Relaxed structures from a DFT study of Nb on Al's site at the top of the slip by 1/6[11-2] on (111) in Al (Fm-3m)

They can include metastable forms and reference structures, such as a clean host or a free molecule. Learned potentials proposed many of the starting structures, and made any amorphous part.

A guest at one site (Al119Nb), relaxed in r2SCAN with the slip held:
120
Lattice="8.4746 -4.8928 0 0 9.7857 0 -0.5367 1.3211 23.1766" pbc="T T T"
Al 5.65 -1.632 1.097
Al 1.414 0.816 1.101
Al 4.236 0.818 1.102
Al 7.063 0.815 1.097
Al 0 3.261 1.093
Al 2.826 3.26 1.099
Al 5.65 3.263 1.092
Al 1.414 5.708 1.099
Al 4.236 5.708 1.098
Al 7.061 5.708 1.1
Al -0.001 8.155 1.098
Al 2.824 8.154 1.095
Al 4.234 -0.816 3.406
Al 7.059 -0.814 3.404
Al 0.004 1.634 3.406
Al 2.824 1.632 3.429
Al 5.647 1.635 3.407
Al 1.412 4.074 3.406
Al 4.237 4.074 3.405
Al 7.066 4.08 3.403
Al 0 6.525 3.396
Al 2.825 6.52 3.405
Al 5.649 6.523 3.396
Al 1.417 8.97 3.404
Al 7.055 -2.441 5.704
Al 2.824 0.002 5.745
Al 5.64 0.006 5.711
Al 1.415 2.447 5.747
Al 4.238 2.448 5.75
Al 7.068 2.452 5.706
Al -0.007 4.896 5.706
Al 2.826 4.881 5.709
Al 5.657 4.894 5.704
Al 1.414 7.33 5.704
Al 4.236 7.329 5.706
Al 0.008 9.791 5.705
Al 5.623 -1.615 8.02
Al 7.04 0.839 8.014
Al -0.041 3.293 8.002
Al 5.688 3.285 8.007
Al 1.413 5.677 8.018
Al 4.245 5.676 8.014
Al 7.084 5.729 8.006
Al 2.83 8.103 8.002
Al 0.028 8.164 8.008
Al 1.424 0.822 8.064
Al 4.214 0.827 8.078
Al 2.824 3.237 8.079
Al 4.227 -0.817 10.347
Al 7.066 -0.811 10.334
Al 5.652 1.633 10.331
Al -0.009 1.657 10.316
Al 1.406 4.069 10.346
Al 4.24 4.078 10.331
Al 7.06 4.076 10.314
Al 0.003 6.529 10.328
Al 2.83 6.525 10.334
Al 5.657 6.524 10.331
Al 1.431 8.949 10.317
Nb 2.811 1.623 10.452
Al 5.11 -1.959 12.724
Al 7.896 -1.934 12.744
Al 0.94 0.54 12.668
Al 6.535 0.507 12.739
Al 5.072 2.928 12.693
Al 7.941 2.975 12.7
Al 0.859 5.407 12.722
Al 3.708 5.408 12.741
Al 6.547 5.389 12.701
Al 2.274 7.808 12.746
Al 3.735 0.457 12.764
Al 2.265 3.006 12.764
Al 7.943 -3.576 15.028
Al 5.116 1.323 15.03
Al 7.937 1.331 15.038
Al 0.863 3.769 15.05
Al 3.704 3.769 15.031
Al 6.535 3.772 15.024
Al 5.119 6.209 15.038
Al 0.876 8.666 15.031
Al 3.695 -1.137 15.053
Al 6.524 -1.129 15.05
Al 2.286 1.319 15.051
Al 2.284 6.216 15.051
Al 6.528 -2.757 17.349
Al 2.284 -0.316 17.345
Al 0.869 2.135 17.344
Al 3.702 2.136 17.338
Al 7.936 4.581 17.345
Al 0.876 7.032 17.35
Al 5.11 -0.308 17.353
Al 7.934 -0.3 17.353
Al 6.528 2.143 17.35
Al 2.289 4.581 17.353
Al 5.119 4.582 17.351
Al 3.706 7.021 17.353
Al 5.113 -1.938 19.659
Al 7.935 -1.941 19.661
Al 0.875 0.505 19.662
Al 3.698 0.507 19.656
Al 6.526 0.509 19.661
Al 2.289 2.949 19.654
Al 5.111 2.95 19.662
Al 7.938 2.952 19.656
Al 0.88 5.399 19.663
Al 3.703 5.398 19.662
Al 6.525 5.398 19.659
Al 2.288 7.843 19.66
Al 7.936 -3.572 21.969
Al 3.702 -1.126 21.965
Al 6.525 -1.126 21.966
Al 2.288 1.322 21.968
Al 5.113 1.322 21.968
Al 7.938 1.322 21.966
Al 0.878 3.768 21.964
Al 3.7 3.768 21.965
Al 6.526 3.767 21.963
Al 2.288 6.213 21.968
Al 5.113 6.213 21.967
Al 0.875 8.659 21.966

A guest at one site (Al119Nb), relaxed in r2SCAN with the slip held:
120
Lattice="8.4746 -4.8928 0 0 9.7857 0 -0.5367 1.3211 23.1766" pbc="T T T"
Al 5.646 -1.629 1.096
Al 1.413 0.816 1.119
Al 4.235 0.82 1.1
Al 7.062 0.816 1.091
Al 0 3.258 1.097
Al 2.826 3.259 1.097
Al 5.654 3.264 1.096
Al 1.411 5.704 1.097
Al 4.236 5.707 1.091
Al 7.066 5.71 1.097
Al 0.004 8.155 1.096
Al 2.821 8.155 1.097
Al 4.227 -0.81 3.398
Al 7.05 -0.812 3.397
Al -0.002 1.634 3.428
Al 2.83 1.634 3.429
Al 5.658 1.639 3.396
Al 1.412 4.066 3.396
Al 4.249 4.08 3.394
Al 7.071 4.083 3.395
Al 0.002 6.512 3.397
Al 2.821 6.51 3.397
Al 5.642 6.531 3.397
Al 1.412 8.968 3.426
Al 7.024 -2.425 5.702
Al 2.811 0.009 5.741
Al 5.626 0.02 5.708
Al 1.413 2.431 5.742
Al 4.279 2.471 5.699
Al 7.09 2.458 5.71
Al -0.006 4.862 5.708
Al 2.829 4.861 5.707
Al 5.674 4.911 5.709
Al 1.41 7.295 5.701
Al 4.209 7.349 5.709
Al 0.013 9.794 5.742
Al 5.649 -1.635 8.014
Al 4.233 0.82 8.02
Al 7.059 0.818 8.02
Al 0 3.25 8.022
Al 2.826 3.255 8.019
Al 5.651 3.262 8.02
Al 1.409 5.71 8.014
Al 4.237 5.705 8.02
Al 7.071 5.706 8.027
Al 0.002 8.163 8.027
Al 2.814 8.16 8.022
Nb 1.422 0.821 8.066
Al 4.286 -0.84 10.344
Al 7.09 -0.818 10.334
Al 0 1.626 10.347
Al 2.835 1.637 10.333
Al 5.628 1.611 10.343
Al 1.416 4.132 10.345
Al 4.211 4.069 10.343
Al 2.836 6.549 10.334
Al 5.67 6.501 10.341
Al -0.009 6.555 10.341
Al 1.408 8.972 10.346
Al 7.003 4.041 10.362
Al 5.124 -1.952 12.728
Al 7.94 -1.942 12.724
Al 0.866 0.499 12.731
Al 3.7 0.501 12.697
Al 6.523 0.503 12.722
Al 7.937 2.948 12.744
Al 2.285 2.955 12.698
Al 5.127 2.959 12.731
Al 0.873 5.415 12.728
Al 3.696 5.399 12.722
Al 6.522 5.399 12.741
Al 2.287 7.847 12.726
Al 7.934 -3.573 15.042
Al 3.699 -1.123 15.039
Al 6.525 -1.118 15.043
Al 2.29 1.322 15.023
Al 5.113 1.324 15.043
Al 7.939 1.319 15.048
Al 0.878 3.767 15.039
Al 3.702 3.767 15.044
Al 2.293 6.209 15.042
Al 5.111 6.215 15.047
Al 0.874 8.656 15.043
Al 6.523 3.766 15.052
Al 2.287 -0.308 17.346
Al 0.878 2.134 17.344
Al 3.698 2.135 17.349
Al 6.525 2.136 17.349
Al 3.7 7.034 17.35
Al 6.524 -2.756 17.353
Al 5.114 -0.308 17.35
Al 7.943 -0.311 17.353
Al 2.29 4.583 17.351
Al 5.111 4.583 17.352
Al 7.937 4.582 17.356
Al 0.876 7.027 17.351
Al 5.113 -1.942 19.659
Al 7.94 -1.941 19.657
Al 0.876 0.506 19.661
Al 3.701 0.507 19.661
Al 6.526 0.506 19.659
Al 2.289 2.953 19.658
Al 5.113 2.952 19.657
Al 7.936 2.951 19.66
Al 0.876 5.398 19.662
Al 3.7 5.398 19.66
Al 6.524 5.398 19.663
Al 2.289 7.845 19.658
Al 7.94 -3.571 21.967
Al 3.701 -1.126 21.963
Al 6.525 -1.125 21.96
Al 2.286 1.322 21.969
Al 5.114 1.321 21.964
Al 7.939 1.321 21.965
Al 0.876 3.766 21.966
Al 3.701 3.769 21.961
Al 6.524 3.768 21.964
Al 2.288 6.215 21.965
Al 5.112 6.214 21.967
Al 0.875 8.659 21.962

A guest at one site (Al119Nb), relaxed in r2SCAN with the slip held:
120
Lattice="8.4746 -4.8928 0 0 9.7857 0 -0.5367 1.3211 23.1766" pbc="T T T"
Al 5.639 -1.622 1.089
Al 1.413 0.809 1.112
Al 4.227 0.822 1.089
Al 7.049 0.819 1.088
Al -0.005 3.267 1.113
Al 2.832 3.266 1.114
Al 5.66 3.272 1.09
Al 1.413 5.697 1.087
Al 4.251 5.711 1.087
Al 7.072 5.714 1.088
Al 0.003 8.14 1.088
Al 2.821 8.139 1.088
Al 4.209 -0.807 3.4
Al 7.024 -0.793 3.392
Al 0.009 1.636 3.415
Al 2.816 1.637 3.416
Al 5.628 1.652 3.399
Al 1.413 4.067 3.416
Al 4.277 4.101 3.392
Al 7.09 4.086 3.4
Al -0.006 6.494 3.399
Al 2.83 6.493 3.398
Al 5.671 6.544 3.399
Al 1.412 8.926 3.392
Al 7.075 -2.449 5.716
Al 2.817 0.012 5.714
Al 5.651 -0.002 5.716
Nb 1.414 2.447 5.7
Al 4.227 2.447 5.714
Al 7.062 2.446 5.718
Al 0.008 4.881 5.715
Al 2.821 4.883 5.712
Al 5.648 4.892 5.717
Al 1.411 7.341 5.716
Al 4.236 7.338 5.718
Al 0.004 9.798 5.717
Al 5.673 -1.659 8.031
Al 1.409 0.831 8.004
Al 4.278 0.792 8.037
Al 7.093 0.808 8.03
Al 5.627 3.242 8.034
Al 0.013 3.251 8.005
Al 2.813 3.255 8.006
Al 4.209 5.699 8.033
Al 7.023 5.684 8.038
Al 1.413 5.756 8.038
Al -0.011 8.19 8.031
Al 2.832 8.186 8.03
Al 4.249 -0.822 10.349
Al 7.075 -0.823 10.346
Al -0.007 1.626 10.315
Al 2.832 1.627 10.313
Al 1.414 4.084 10.317
Al 0 6.54 10.349
Al 1.413 8.985 10.349
Al 5.661 1.626 10.352
Al 4.221 4.068 10.362
Al 7.05 4.072 10.356
Al 2.826 6.537 10.353
Al 5.639 6.516 10.354
Al 5.115 -1.938 12.737
Al 7.936 -1.949 12.718
Al 0.868 0.506 12.719
Al 3.697 0.508 12.727
Al 6.527 0.509 12.732
Al 2.29 2.951 12.7
Al 5.118 2.954 12.742
Al 7.942 2.953 12.738
Al 0.877 5.396 12.727
Al 3.704 5.403 12.743
Al 6.519 5.394 12.739
Al 2.29 7.844 12.732
Al 7.937 -3.572 15.047
Al 3.7 -1.122 15.044
Al 6.526 -1.126 15.046
Al 2.286 1.324 15.038
Al 5.114 1.322 15.047
Al 7.943 1.32 15.047
Al 0.877 3.764 15.034
Al 3.697 3.765 15.045
Al 6.526 3.768 15.047
Al 2.289 6.215 15.047
Al 0.876 8.661 15.045
Al 5.112 6.214 15.05
Al 2.289 -0.309 17.348
Al 5.113 -0.312 17.35
Al 7.94 -0.31 17.348
Al 2.288 4.584 17.348
Al 5.112 4.582 17.349
Al 6.524 -2.757 17.354
Al 0.877 2.137 17.353
Al 3.701 2.136 17.352
Al 6.525 2.137 17.351
Al 7.937 4.583 17.351
Al 0.875 7.03 17.353
Al 3.7 7.029 17.352
Al 5.112 -1.941 19.658
Al 7.939 -1.941 19.661
Al 0.875 0.505 19.655
Al 3.701 0.504 19.655
Al 6.526 0.505 19.653
Al 2.287 2.954 19.662
Al 5.115 2.952 19.655
Al 7.939 2.953 19.657
Al 0.876 5.397 19.66
Al 3.7 5.4 19.653
Al 6.524 5.398 19.656
Al 2.288 7.846 19.657
Al 7.941 -3.572 21.963
Al 3.7 -1.126 21.957
Al 6.528 -1.125 21.964
Al 2.285 1.321 21.963
Al 5.109 1.323 21.962
Al 7.938 1.318 21.963
Al 0.876 3.768 21.982
Al 3.699 3.772 21.966
Al 6.526 3.768 21.958
Al 2.289 6.211 21.963
Al 5.117 6.216 21.962
Al 0.875 8.656 21.963

A guest at one site (Al119Nb), relaxed in r2SCAN with the slip held:
120
Lattice="8.4746 -4.8928 0 0 9.7857 0 -0.5367 1.3211 23.1766" pbc="T T T"
Al 5.621 -1.621 1.091
Al 8.435 -1.608 1.083
Al 1.422 0.821 1.112
Al 4.227 0.821 1.112
Al 7.04 0.836 1.09
Al 2.825 3.251 1.113
Al 5.69 3.286 1.085
Al 1.407 5.678 1.09
Al 4.243 5.677 1.09
Al 7.084 5.729 1.091
Al 2.825 8.109 1.083
Al 0.028 8.164 1.092
Al 4.231 -0.805 3.405
Al 7.061 -0.815 3.404
Al 0.011 1.63 3.405
Nb 2.825 1.631 3.407
Al 5.64 1.63 3.405
Al 1.42 4.067 3.405
Al 4.232 4.068 3.404
Al 7.063 4.078 3.405
Al 0.001 6.523 3.405
Al 2.824 6.523 3.405
Al 5.649 6.524 3.404
Al 1.417 8.981 3.406
Al 7.083 -2.468 5.721
Al 2.824 0.01 5.7
Al 5.689 -0.024 5.729
Al 1.422 2.44 5.701
Al 4.228 2.441 5.703
Al 7.04 2.426 5.724
Al 0.03 4.884 5.72
Al 2.825 4.939 5.729
Al 5.622 4.885 5.722
Al 1.406 7.37 5.722
Al 4.243 7.37 5.721
Al -0.039 9.762 5.729
Al 5.663 -1.635 8.033
Al 1.404 0.81 8.005
Al 4.244 0.81 8.005
Al 7.072 0.809 8.033
Al 0.01 3.256 8.032
Al 2.825 3.269 8.007
Al 5.64 3.256 8.035
Al 1.415 5.724 8.033
Al 4.235 5.721 8.034
Al 7.052 5.698 8.034
Al -0.013 8.152 8.036
Al 2.826 8.166 8.035
Al 4.239 -0.812 10.34
Al 7.066 -0.817 10.345
Al 0.005 1.628 10.342
Al 2.826 1.63 10.317
Al 5.645 1.628 10.344
Al 1.416 4.079 10.34
Al 4.231 4.076 10.346
Al 7.058 4.075 10.346
Al 2.825 6.528 10.345
Al 5.652 6.519 10.35
Al 1.413 8.974 10.345
Al -0.001 6.528 10.35
Al 5.111 -1.937 12.726
Al 7.935 -1.942 12.731
Al 0.873 0.504 12.735
Al 3.697 0.508 12.722
Al 6.529 0.508 12.73
Al 2.29 2.948 12.718
Al 5.114 2.952 12.731
Al 7.938 2.953 12.729
Al 0.88 5.396 12.73
Al 3.704 5.4 12.73
Al 6.525 5.397 12.732
Al 2.285 7.843 12.73
Al 7.936 -3.572 15.048
Al 3.7 -1.124 15.04
Al 6.525 -1.126 15.042
Al 2.289 1.321 15.046
Al 5.114 1.321 15.044
Al 7.939 1.321 15.042
Al 0.877 3.767 15.04
Al 3.701 3.768 15.041
Al 6.525 3.767 15.043
Al 2.288 6.214 15.045
Al 5.113 6.214 15.043
Al 0.874 8.66 15.044
Al 6.524 -2.757 17.349
Al 2.288 -0.311 17.346
Al 5.114 -0.311 17.346
Al 7.938 -0.31 17.343
Al 6.527 2.136 17.346
Al 5.113 4.584 17.344
Al 7.936 4.583 17.348
Al 0.877 7.029 17.349
Al 3.701 7.03 17.347
Al 0.876 2.137 17.352
Al 3.699 2.138 17.353
Al 2.289 4.582 17.35
Al 5.112 -1.942 19.65
Al 7.941 -1.941 19.657
Al 0.879 0.506 19.656
Al 3.698 0.506 19.656
Al 6.522 0.508 19.654
Al 2.288 2.953 19.677
Al 5.111 2.956 19.659
Al 7.938 2.953 19.65
Al 0.876 5.395 19.655
Al 3.702 5.395 19.656
Al 6.528 5.401 19.655
Al 2.288 7.841 19.655
Al 7.946 -3.567 21.954
Al 3.698 -1.14 21.955
Al 6.515 -1.117 21.956
Al 2.288 1.315 21.981
Al 5.104 1.327 21.954
Al 7.925 1.326 21.955
Al 0.87 3.772 21.982
Al 3.707 3.772 21.982
Al 6.535 3.776 21.957
Al 2.288 6.203 21.952
Al 5.125 6.217 21.955
Al 0.879 8.646 21.955

A guest at one site (Al119Nb), relaxed in r2SCAN with the slip held:
120
Lattice="8.4746 -4.8928 0 0 9.7857 0 -0.5367 1.3211 23.1766" pbc="T T T"
Al 5.65 -1.63 1.099
Nb 1.409 0.813 1.097
Al 4.226 0.816 1.099
Al 7.063 0.816 1.099
Al 0.007 3.253 1.099
Al 2.82 3.252 1.098
Al 5.65 3.262 1.1
Al 1.413 5.708 1.099
Al 4.237 5.709 1.098
Al 7.072 5.71 1.098
Al 0.005 8.163 1.099
Al 2.82 8.165 1.099
Al 4.276 -0.839 3.421
Al 7.091 -0.825 3.413
Al 0.009 1.627 3.391
Al 2.816 1.625 3.391
Al 5.627 1.61 3.414
Al 1.413 4.123 3.421
Al 4.208 4.069 3.412
Al 7.023 4.054 3.419
Al 5.671 6.504 3.413
Al -0.005 6.554 3.414
Al 2.83 6.554 3.414
Al 1.413 8.98 3.391
Al 7.072 -2.452 5.725
Al 2.83 -0.005 5.698
Al 5.66 -0.008 5.725
Al 4.228 2.44 5.727
Al 7.051 2.443 5.726
Al 1.412 2.453 5.7
Al 0.003 4.907 5.725
Al 2.822 4.906 5.726
Al 5.64 4.885 5.724
Al 4.249 7.335 5.726
Al 1.413 7.35 5.728
Al -0.007 9.781 5.698
Al 5.654 -1.633 8.028
Al 1.412 0.815 8.006
Al 4.233 0.815 8.025
Al 7.064 0.817 8.032
Al 0.002 3.261 8.026
Al 2.821 3.261 8.026
Al 5.646 3.259 8.028
Al 1.413 5.712 8.027
Al 4.238 5.708 8.032
Al 7.065 5.706 8.024
Al 0.001 8.157 8.028
Al 2.824 8.158 8.027
Al 4.236 -0.815 10.344
Al 7.062 -0.816 10.344
Al 0.003 1.63 10.338
Al 2.824 1.63 10.339
Al 5.65 1.631 10.339
Al 1.412 4.077 10.344
Al 4.237 4.076 10.342
Al 7.062 4.077 10.349
Al 0.001 6.524 10.343
Al 2.823 6.524 10.34
Al 5.651 6.524 10.344
Al 1.412 8.972 10.341
Al 5.113 -1.942 12.725
Al 7.939 -1.941 12.724
Al 0.875 0.506 12.731
Al 3.702 0.506 12.727
Al 6.527 0.507 12.724
Al 2.288 2.951 12.724
Al 5.115 2.952 12.722
Al 7.937 2.951 12.727
Al 0.875 5.398 12.728
Al 3.7 5.398 12.724
Al 6.523 5.399 12.73
Al 2.289 7.845 12.723
Al 7.939 -3.571 15.045
Al 3.7 -1.126 15.037
Al 6.525 -1.126 15.037
Al 2.287 1.322 15.045
Al 5.115 1.322 15.038
Al 7.939 1.32 15.04
Al 0.876 3.766 15.042
Al 3.701 3.769 15.035
Al 6.525 3.767 15.04
Al 2.289 6.214 15.039
Al 5.111 6.215 15.041
Al 0.875 8.659 15.039
Al 6.528 -2.755 17.348
Al 2.286 -0.31 17.347
Al 5.108 -0.307 17.346
Al 7.938 -0.313 17.346
Al 3.698 2.14 17.349
Al 6.525 2.137 17.342
Al 2.288 4.58 17.346
Al 5.117 4.586 17.346
Al 7.942 4.583 17.347
Al 0.875 7.025 17.347
Al 3.699 7.029 17.341
Al 0.876 2.137 17.367
Al 5.103 -1.932 19.649
Al 3.692 0.511 19.648
Al 6.513 0.51 19.648
Al 7.941 2.938 19.648
Al 5.123 2.961 19.65
Al 0.876 5.388 19.646
Al 3.713 5.402 19.648
Al 6.533 5.404 19.648
Al 2.286 7.83 19.649
Al 7.933 -1.935 19.676
Al 0.876 0.499 19.675
Al 2.294 2.956 19.676
Al 7.945 -3.567 21.977
Al 3.673 -1.115 21.959
Al 6.487 -1.102 21.951
Al 2.279 1.326 21.979
Al 5.092 1.341 21.959
Al 7.933 1.291 21.958
Al 0.876 3.758 21.98
Al 3.74 3.791 21.952
Al 6.554 3.776 21.96
Al 2.293 6.184 21.959
Al 5.135 6.234 21.958
Al 0.876 8.615 21.95
